Relaxed structures from a DFT study of Ru on Rh's site at the 1/2⟨110⟩ 60° dislocation in Rh (Fm-3m)

They can include metastable forms and reference structures, such as a clean host or a free molecule. Learned potentials proposed many of the starting structures, and made any amorphous part.

The defect in the dipole's cell (Rh629Ru), relaxed in PBEsol with the first 423 atoms held:
630
Lattice="40.6923 0 -0.6684 1.2043 26.2167 0.6924 0 0 8.0214" pbc="T T T"
Rh 19.523 1.009 -0.283
Rh 24.29 0.858 -0.246
Rh 25.884 3.016 -0.175
Rh 21.156 3.115 -0.21
Rh 22.783 5.244 -0.15
Rh 38.204 7.618 -0.202
Rh 30.61 3.037 -0.112
Rh 35.337 3.162 -0.056
Rh 27.461 5.187 -0.125
Rh 32.133 5.243 -0.098
Rh 36.815 5.379 -0.078
Rh 24.398 7.395 -0.107
Rh 29.011 7.377 -0.102
Rh 19.806 7.525 -0.113
Rh 33.62 7.463 -0.122
Rh 25.966 9.565 -0.075
Rh 21.406 9.667 -0.066
Rh 40.088 3.338 0.003
Rh 22.964 11.813 -0.026
Rh 23.121 18.385 0.141
Rh 2.021 7.829 0.24
Rh 22.22 22.829 0.285
Rh 23.88 24.935 0.37
Rh 0.868 5.543 0.703
Rh 2.701 1.299 0.774
Rh 7.524 1.367 0.937
Rh 4.237 3.482 0.891
Rh 17.13 1.117 1.041
Rh 12.33 1.321 1.006
Rh 9.119 3.534 1.036
Rh 40.47 7.722 1.049
Rh 26.672 0.838 1.121
Rh 21.91 0.917 1.071
Rh 23.523 3.05 1.142
Rh 18.78 3.206 1.115
Rh 13.991 3.427 1.091
Rh 5.761 5.64 1.101
Rh 28.246 3.013 1.191
Rh 25.124 5.201 1.198
Rh 29.797 5.202 1.227
Rh 20.435 5.313 1.179
Rh 34.471 5.305 1.249
Rh 15.682 5.508 1.171
Rh 10.679 5.668 1.161
Rh 22.096 7.448 1.227
Rh 26.704 7.371 1.234
Rh 31.317 7.41 1.23
Rh 35.918 7.533 1.186
Rh 17.535 7.624 1.223
Rh 13.092 7.872 1.235
Rh 32.972 3.09 1.255
Rh 37.709 3.246 1.306
Rh 39.172 5.462 1.281
Rh 8.712 7.89 1.279
Rh 23.683 9.601 1.267
Rh 19.139 9.757 1.275
Rh 14.644 9.988 1.295
Rh 10.167 10.113 1.344
Rh 25.233 11.763 1.299
Rh 20.701 11.896 1.32
Rh 16.198 12.118 1.341
Rh 4.257 7.856 1.431
Rh 5.706 10.07 1.444
Rh 7.198 12.293 1.428
Rh 11.697 12.292 1.371
Rh 22.263 14.033 1.359
Rh 17.765 14.255 1.383
Rh 13.247 14.443 1.402
Rh 8.709 14.504 1.432
Rh 19.325 16.389 1.43
Rh 14.805 16.59 1.442
Rh 2.382 25.305 1.436
Rh 2.685 12.212 1.54
Rh 4.172 14.444 1.496
Rh 5.676 16.668 1.478
Rh 10.244 16.691 1.451
Rh 20.916 18.511 1.486
Rh 16.405 18.732 1.489
Rh 7.199 18.879 1.478
Rh 11.812 18.861 1.483
Rh 22.987 20.644 1.546
Rh 18.137 20.854 1.539
Rh 4.077 21.012 1.474
Rh 13.427 21.012 1.526
Rh 8.749 21.069 1.501
Rh 5.6 23.218 1.488
Rh 7.151 25.407 1.544
Rh 1.209 9.975 1.613
Rh 19.818 22.943 1.608
Rh 15.054 23.141 1.586
Rh 10.326 23.24 1.551
Rh 11.919 25.398 1.622
Rh 21.478 25.03 1.687
Rh 16.687 25.248 1.658
Rh 0.304 1.219 2.051
Rh 1.797 3.434 2.077
Rh 5.11 1.342 2.204
Rh 9.931 1.367 2.315
Rh 6.673 3.512 2.323
Rh 3.327 5.594 2.303
Rh 24.29 0.858 2.428
Rh 19.523 1.009 2.391
Rh 14.732 1.227 2.363
Rh 16.392 3.313 2.441
Rh 11.568 3.517 2.406
Rh 25.884 3.016 2.499
Rh 21.156 3.115 2.464
Rh 22.783 5.244 2.524
Rh 27.461 5.187 2.549
Rh 18.073 5.403 2.511
Rh 13.223 5.612 2.504
Rh 8.193 5.663 2.482
Rh 38.204 7.618 2.472
Rh 30.61 3.037 2.562
Rh 35.337 3.162 2.617
Rh 32.133 5.243 2.576
Rh 36.815 5.379 2.596
Rh 24.398 7.395 2.567
Rh 29.011 7.377 2.572
Rh 19.806 7.525 2.561
Rh 33.62 7.463 2.552
Rh 15.296 7.746 2.563
Rh 10.905 7.923 2.589
Rh 25.966 9.565 2.599
Rh 21.406 9.667 2.608
Rh 16.886 9.868 2.619
Rh 22.964 11.813 2.648
Rh 40.088 3.338 2.677
Rh 6.492 7.859 2.666
Rh 7.936 10.096 2.723
Rh 12.404 10.082 2.652
Rh 18.446 12.002 2.666
Rh 13.949 12.223 2.691
Rh 9.446 12.31 2.731
Rh 20.013 14.139 2.709
Rh 15.511 14.36 2.73
Rh 4.946 12.263 2.812
Rh 6.442 14.485 2.795
Rh 10.978 14.492 2.751
Rh 21.568 16.268 2.755
Rh 17.072 16.499 2.775
Rh 7.96 16.694 2.798
Rh 12.528 16.655 2.783
Rh 23.121 18.385 2.815
Rh 18.676 18.633 2.826
Rh 4.893 18.845 2.82
Rh 14.114 18.809 2.823
Rh 9.506 18.885 2.816
Rh 6.413 21.054 2.822
Rh 3.238 23.165 2.794
Rh 4.764 25.371 2.82
Rh 2.021 7.829 2.913
Rh 3.464 10.04 2.855
Rh 20.527 20.749 2.879
Rh 15.775 20.943 2.871
Rh 11.086 21.055 2.852
Rh 17.43 23.051 2.935
Rh 7.963 23.243 2.859
Rh 12.687 23.206 2.908
Rh 9.538 25.418 2.928
Rh 22.22 22.829 2.959
Rh 23.88 24.935 3.044
Rh 19.08 25.14 3.009
Rh 14.3 25.339 2.979
Rh 2.701 1.299 3.447
Rh 0.868 5.543 3.376
Rh 7.524 1.367 3.611
Rh 4.237 3.482 3.565
Rh 21.91 0.917 3.744
Rh 17.13 1.117 3.714
Rh 12.33 1.321 3.679
Rh 9.119 3.534 3.71
Rh 40.47 7.722 3.722
Rh 26.672 0.838 3.795
Rh 23.523 3.05 3.816
Rh 18.78 3.206 3.788
Rh 13.991 3.427 3.765
Rh 15.682 5.508 3.845
Rh 5.761 5.64 3.775
Rh 10.679 5.668 3.835
Rh 28.247 3.013 3.864
Rh 32.972 3.09 3.929
Rh 25.124 5.201 3.871
Rh 29.797 5.202 3.901
Rh 20.435 5.313 3.852
Rh 34.471 5.305 3.923
Rh 22.096 7.448 3.901
Rh 26.704 7.371 3.908
Rh 31.317 7.41 3.904
Rh 35.918 7.533 3.86
Rh 17.535 7.624 3.897
Rh 13.092 7.872 3.909
Rh 23.683 9.601 3.941
Rh 19.139 9.757 3.949
Rh 37.709 3.246 3.98
Rh 39.172 5.462 3.955
Rh 8.712 7.89 3.953
Rh 14.644 9.988 3.969
Rh 10.167 10.113 4.018
Rh 25.233 11.763 3.972
Rh 20.7 11.896 3.994
Rh 16.198 12.118 4.015
Rh 11.697 12.292 4.044
Rh 22.263 14.033 4.033
Rh 4.257 7.856 4.105
Rh 5.706 10.07 4.117
Rh 7.198 12.293 4.102
Rh 17.765 14.255 4.057
Rh 13.247 14.443 4.076
Rh 8.709 14.504 4.106
Rh 19.325 16.389 4.104
Rh 14.805 16.59 4.116
Rh 10.244 16.691 4.125
Rh 4.077 21.012 4.148
Rh 2.382 25.305 4.11
Rh 2.685 12.212 4.213
Rh 4.172 14.444 4.17
Rh 5.676 16.668 4.152
Rh 20.916 18.511 4.16
Rh 16.405 18.732 4.162
Rh 7.199 18.879 4.152
Rh 11.812 18.861 4.156
Rh 22.987 20.644 4.22
Rh 18.137 20.854 4.213
Rh 13.427 21.012 4.2
Rh 8.749 21.069 4.175
Rh 5.6 23.218 4.161
Rh 10.326 23.24 4.225
Rh 7.151 25.407 4.217
Rh 1.209 9.975 4.286
Rh 19.818 22.943 4.282
Rh 15.054 23.141 4.26
Rh 16.687 25.248 4.332
Rh 11.919 25.398 4.295
Rh 21.478 25.03 4.36
Rh 0.304 1.219 4.725
Rh 1.797 3.434 4.751
Rh 5.11 1.342 4.877
Rh 14.732 1.227 5.036
Rh 9.931 1.367 4.989
Rh 6.672 3.512 4.996
Rh 3.327 5.594 4.977
Rh 24.29 0.858 5.102
Rh 19.523 1.009 5.065
Rh 21.156 3.115 5.138
Rh 16.392 3.313 5.115
Rh 11.568 3.517 5.079
Rh 38.204 7.618 5.146
Rh 25.884 3.016 5.173
Rh 30.61 3.037 5.236
Rh 22.783 5.244 5.198
Rh 27.461 5.187 5.223
Rh 32.133 5.243 5.25
Rh 18.073 5.403 5.184
Rh 13.223 5.612 5.177
Rh 8.193 5.663 5.156
Rh 24.398 7.395 5.241
Rh 29.011 7.377 5.246
Rh 19.806 7.525 5.234
Rh 33.62 7.463 5.226
Rh 15.296 7.746 5.237
Rh 35.337 3.162 5.291
Rh 40.088 3.338 5.35
Rh 36.815 5.379 5.27
Rh 6.492 7.859 5.34
Rh 10.905 7.923 5.263
Rh 25.966 9.565 5.272
Rh 21.406 9.667 5.282
Rh 16.886 9.868 5.293
Rh 12.404 10.082 5.325
Rh 22.964 11.813 5.321
Rh 18.446 12.002 5.34
Rh 7.936 10.096 5.397
Rh 13.949 12.223 5.365
Rh 9.446 12.31 5.404
Rh 20.013 14.139 5.382
Rh 15.511 14.36 5.403
Rh 10.978 14.492 5.425
Rh 21.568 16.268 5.429
Rh 17.072 16.499 5.448
Rh 3.464 10.04 5.529
Rh 4.946 12.263 5.486
Rh 6.442 14.485 5.469
Rh 7.96 16.694 5.472
Rh 12.528 16.655 5.456
Rh 23.121 18.385 5.488
Rh 18.676 18.633 5.5
Rh 4.893 18.845 5.494
Rh 14.114 18.809 5.497
Rh 9.506 18.885 5.49
Rh 15.775 20.943 5.544
Rh 6.413 21.054 5.496
Rh 11.086 21.055 5.526
Rh 3.238 23.165 5.468
Rh 7.963 23.243 5.533
Rh 4.764 25.371 5.494
Rh 2.021 7.829 5.587
Rh 20.527 20.749 5.552
Rh 22.22 22.829 5.633
Rh 17.43 23.051 5.608
Rh 12.687 23.206 5.582
Rh 9.538 25.418 5.602
Rh 23.88 24.935 5.718
Rh 19.08 25.14 5.682
Rh 14.3 25.339 5.653
Rh 0.868 5.543 6.05
Rh 2.701 1.299 6.121
Rh 4.237 3.482 6.239
Rh 7.524 1.367 6.284
Rh 21.91 0.917 6.418
Rh 17.13 1.117 6.388
Rh 12.33 1.321 6.353
Rh 13.991 3.427 6.438
Rh 9.119 3.534 6.383
Rh 5.761 5.64 6.449
Rh 40.47 7.722 6.396
Rh 26.672 0.838 6.469
Rh 23.523 3.05 6.489
Rh 28.247 3.013 6.538
Rh 18.78 3.206 6.462
Rh 25.124 5.201 6.545
Rh 20.435 5.313 6.526
Rh 15.682 5.508 6.518
Rh 10.679 5.668 6.509
Rh 35.918 7.533 6.533
Rh 32.972 3.09 6.603
Rh 29.797 5.202 6.575
Rh 34.471 5.305 6.596
Rh 39.172 5.462 6.629
Rh 22.096 7.448 6.574
Rh 26.704 7.371 6.581
Rh 31.317 7.41 6.577
Rh 17.535 7.624 6.571
Rh 8.712 7.89 6.627
Rh 13.092 7.872 6.583
Rh 23.683 9.601 6.614
Rh 19.139 9.757 6.622
Rh 14.644 9.988 6.643
Rh 25.233 11.763 6.646
Rh 37.709 3.246 6.654
Rh 10.167 10.113 6.691
Rh 20.701 11.896 6.667
Rh 16.198 12.118 6.689
Rh 11.697 12.292 6.718
Rh 22.263 14.033 6.706
Rh 17.765 14.255 6.731
Rh 4.257 7.856 6.778
Rh 5.706 10.071 6.791
Rh 7.198 12.293 6.775
Rh 4.172 14.444 6.843
Rh 13.247 14.443 6.75
Rh 8.709 14.504 6.78
Rh 19.325 16.389 6.778
Rh 14.805 16.59 6.79
Rh 5.676 16.668 6.826
Rh 10.244 16.691 6.799
Rh 20.916 18.511 6.834
Rh 16.405 18.732 6.836
Rh 7.199 18.879 6.826
Rh 11.812 18.861 6.83
Rh 4.077 21.012 6.821
Rh 8.749 21.069 6.848
Rh 5.6 23.218 6.835
Rh 2.382 25.305 6.784
Rh 2.685 12.212 6.887
Rh 22.987 20.644 6.893
Rh 18.137 20.854 6.886
Rh 13.427 21.012 6.874
Rh 15.054 23.141 6.934
Rh 10.326 23.24 6.898
Rh 7.151 25.407 6.891
Rh 1.209 9.975 6.96
Rh 19.818 22.943 6.956
Rh 21.478 25.03 7.035
Rh 16.687 25.248 7.006
Rh 11.919 25.398 6.969
Rh 0.304 1.219 7.398
Rh 1.797 3.434 7.424
Rh 5.11 1.342 7.551
Rh 14.732 1.227 7.71
Rh 9.931 1.367 7.662
Rh 6.672 3.512 7.67
Rh 3.327 5.594 7.651
Rh 16.392 3.313 7.788
Rh 11.568 3.517 7.753
Rh 8.193 5.663 7.829
Rh 18.073 5.403 7.858
Rh 13.223 5.612 7.851
Rh 15.296 7.746 7.911
Rh 10.905 7.924 7.936
Rh 6.492 7.859 8.014
Rh 16.886 9.868 7.967
Rh 12.404 10.082 7.999
Rh 18.446 12.002 8.014
Rh 13.949 12.223 8.038
Rh 7.936 10.096 8.07
Rh 9.446 12.31 8.078
Rh 20.013 14.139 8.057
Rh 15.511 14.36 8.078
Rh 6.442 14.485 8.143
Rh 10.978 14.492 8.1
Rh 21.568 16.268 8.102
Rh 17.072 16.499 8.123
Rh 7.96 16.694 8.146
Rh 12.528 16.655 8.131
Rh 3.238 23.165 8.142
Rh 3.464 10.04 8.202
Rh 4.946 12.263 8.16
Rh 18.676 18.633 8.174
Rh 4.893 18.845 8.168
Rh 14.114 18.809 8.171
Rh 9.506 18.885 8.164
Rh 20.527 20.749 8.227
Rh 15.775 20.943 8.219
Rh 6.413 21.054 8.171
Rh 11.086 21.055 8.2
Rh 7.963 23.243 8.207
Rh 4.764 25.371 8.168
Rh 17.43 23.051 8.283
Rh 12.687 23.206 8.256
Rh 14.3 25.339 8.327
Rh 9.538 25.418 8.276
Rh 19.08 25.14 8.357
Rh 39.64 9.877 -0.3
Rh 29.059 0.848 -0.169
Rh 35.098 9.699 -0.171
Rh 36.579 11.95 -0.232
Rh 33.526 14.044 -0.162
Rh 33.828 0.949 -0.06
Rh 30.535 9.587 -0.102
Rh 27.502 11.751 -0.056
Rh 32.039 11.811 -0.12
Rh 29.014 13.963 -0.051
Rh 38.599 1.122 0.007
Rh 24.514 13.964 0.006
Rh 26.045 16.141 0.033
Rh 27.5 18.365 0.098
Rh 25.53 20.587 0.215
Rh 30.444 20.614 0.27
Rh 27.091 22.72 0.339
Rh 28.686 24.888 0.438
Rh 31.976 22.77 0.484
Rh 33.509 24.953 0.603
Rh 35.331 20.692 0.678
Rh 36.817 22.917 0.708
Rh 38.302 25.13 0.702
Rh 40.088 20.876 0.787
Rh 41.566 23.092 0.764
Rh 40.324 14.306 0.943
Rh 38.699 18.637 0.911
Rh 38.845 12.043 1.032
Rh 37.267 16.375 1.01
Rh 37.374 9.781 1.11
Rh 35.792 14.12 1.097
Ru 34.198 18.406 1.14
Rh 31.446 0.884 1.229
Rh 32.818 9.634 1.207
Rh 34.31 11.872 1.167
Rh 31.263 13.986 1.238
Rh 32.749 16.222 1.193
Rh 36.21 1.032 1.311
Rh 28.251 9.562 1.252
Rh 29.768 11.769 1.255
Rh 26.765 13.944 1.32
Rh 28.275 16.159 1.327
Rh 23.808 16.173 1.398
Rh 29.72 18.395 1.385
Rh 1.112 16.555 1.549
Rh 25.307 18.331 1.461
Rh 2.591 18.791 1.499
Rh 28.017 20.591 1.568
Rh 24.642 22.738 1.644
Rh 32.886 20.637 1.733
Rh 29.54 22.742 1.726
Rh 26.279 24.888 1.734
Rh 31.099 24.913 1.844
Rh 34.412 22.815 1.974
Rh 35.904 25.033 2
Rh 37.735 20.793 2.105
Rh 39.195 23.008 2.076
Rh 40.692 25.222 2.07
Rh 40.986 18.721 2.197
Rh 41.111 12.137 2.288
Rh 39.529 16.475 2.274
Rh 36.425 18.539 2.331
Rh 39.64 9.878 2.374
Rh 36.579 11.95 2.44
Rh 38.056 14.212 2.353
Rh 34.999 16.3 2.432
Rh 29.058 0.849 2.504
Rh 35.098 9.7 2.502
Rh 33.527 14.047 2.51
Rh 33.828 0.949 2.613
Rh 30.535 9.587 2.572
Rh 27.502 11.751 2.618
Rh 32.039 11.812 2.554
Rh 29.013 13.961 2.623
Rh 30.506 16.183 2.606
Rh 31.961 18.39 2.611
Rh 38.601 1.124 2.68
Rh 24.514 13.964 2.679
Rh 26.045 16.141 2.706
Rh 3.393 16.62 2.844
Rh 27.5 18.364 2.77
Rh 1.739 20.95 2.802
Rh 1.901 14.384 2.884
Rh 25.531 20.587 2.888
Rh 30.454 20.61 2.944
Rh 27.092 22.721 3.013
Rh 28.686 24.888 3.112
Rh 31.97 22.775 3.155
Rh 33.509 24.954 3.276
Rh 35.35 20.718 3.358
Rh 36.816 22.918 3.381
Rh 41.567 23.092 3.439
Rh 38.303 25.131 3.375
Rh 40.088 20.876 3.461
Rh 40.324 14.305 3.616
Rh 38.702 18.636 3.588
Rh 38.845 12.043 3.705
Rh 37.262 16.377 3.684
Rh 37.373 9.781 3.784
Rh 34.31 11.872 3.84
Rh 35.793 14.114 3.774
Rh 34.196 18.431 3.793
Rh 31.447 0.884 3.903
Rh 28.251 9.561 3.925
Rh 32.818 9.634 3.881
Rh 29.77 11.771 3.928
Rh 31.266 13.992 3.911
Rh 32.746 16.214 3.873
Rh 36.211 1.033 3.985
Rh 26.765 13.945 3.994
Rh 28.275 16.16 4.001
Rh 23.808 16.173 4.072
Rh 25.307 18.331 4.136
Rh 29.715 18.398 4.062
Rh 1.112 16.555 4.223
Rh 2.59 18.791 4.173
Rh 28.015 20.591 4.24
Rh 24.642 22.738 4.317
Rh 32.883 20.663 4.412
Rh 29.536 22.742 4.399
Rh 26.279 24.888 4.408
Rh 31.098 24.914 4.518
Rh 34.413 22.821 4.649
Rh 35.906 25.035 4.674
Rh 40.692 25.221 4.744
Rh 37.73 20.791 4.778
Rh 39.195 23.008 4.751
Rh 39.529 16.474 4.947
Rh 40.989 18.721 4.871
Rh 39.64 9.877 5.048
Rh 41.111 12.137 4.962
Rh 38.058 14.212 5.026
Rh 36.432 18.531 5.015
Rh 36.581 11.943 5.115
Rh 35.002 16.283 5.114
Rh 29.059 0.847 5.178
Rh 30.535 9.587 5.245
Rh 35.098 9.698 5.176
Rh 32.039 11.811 5.228
Rh 33.527 14.044 5.185
Rh 33.828 0.949 5.287
Rh 27.502 11.751 5.291
Rh 29.014 13.962 5.296
Rh 30.505 16.187 5.28
Rh 31.959 18.4 5.287
Rh 38.6 1.124 5.354
Rh 24.514 13.964 5.353
Rh 26.044 16.141 5.38
Rh 27.498 18.365 5.446
Rh 3.393 16.62 5.518
Rh 1.739 20.951 5.476
Rh 1.901 14.384 5.558
Rh 25.529 20.587 5.562
Rh 30.45 20.613 5.619
Rh 27.09 22.72 5.687
Rh 31.97 22.775 5.827
Rh 28.685 24.888 5.786
Rh 35.342 20.712 6.024
Rh 33.509 24.955 5.95
Rh 38.302 25.13 6.049
Rh 40.088 20.876 6.135
Rh 36.816 22.915 6.056
Rh 41.566 23.092 6.112
Rh 40.324 14.306 6.291
Rh 38.704 18.637 6.255
Rh 38.845 12.044 6.38
Rh 35.793 14.114 6.441
Rh 37.262 16.377 6.358
Rh 37.373 9.782 6.457
Rh 34.311 11.871 6.514
Rh 32.745 16.216 6.54
Rh 34.184 18.429 6.502
Rh 31.447 0.884 6.577
Rh 28.251 9.561 6.599
Rh 32.818 9.634 6.554
Rh 29.769 11.771 6.602
Rh 31.266 13.994 6.586
Rh 36.211 1.032 6.659
Rh 26.765 13.945 6.667
Rh 23.807 16.173 6.746
Rh 28.275 16.159 6.675
Rh 29.719 18.396 6.728
Rh 25.307 18.331 6.808
Rh 2.59 18.791 6.846
Rh 1.112 16.555 6.897
Rh 28.016 20.591 6.915
Rh 24.642 22.738 6.992
Rh 32.878 20.667 7.082
Rh 29.537 22.743 7.073
Rh 26.279 24.888 7.082
Rh 31.099 24.913 7.192
Rh 34.416 22.818 7.325
Rh 35.905 25.034 7.347
Rh 39.193 23.007 7.424
Rh 40.692 25.221 7.418
Rh 40.986 18.722 7.546
Rh 37.728 20.788 7.452
Rh 41.111 12.137 7.635
Rh 39.529 16.475 7.621
Rh 38.057 14.212 7.7
Rh 36.428 18.528 7.691
Rh 34.995 16.293 7.794
Rh 30.506 16.186 7.956
Rh 31.963 18.407 7.973
Rh 1.74 20.95 8.15
Rh 1.901 14.384 8.232
Rh 3.393 16.62 8.191
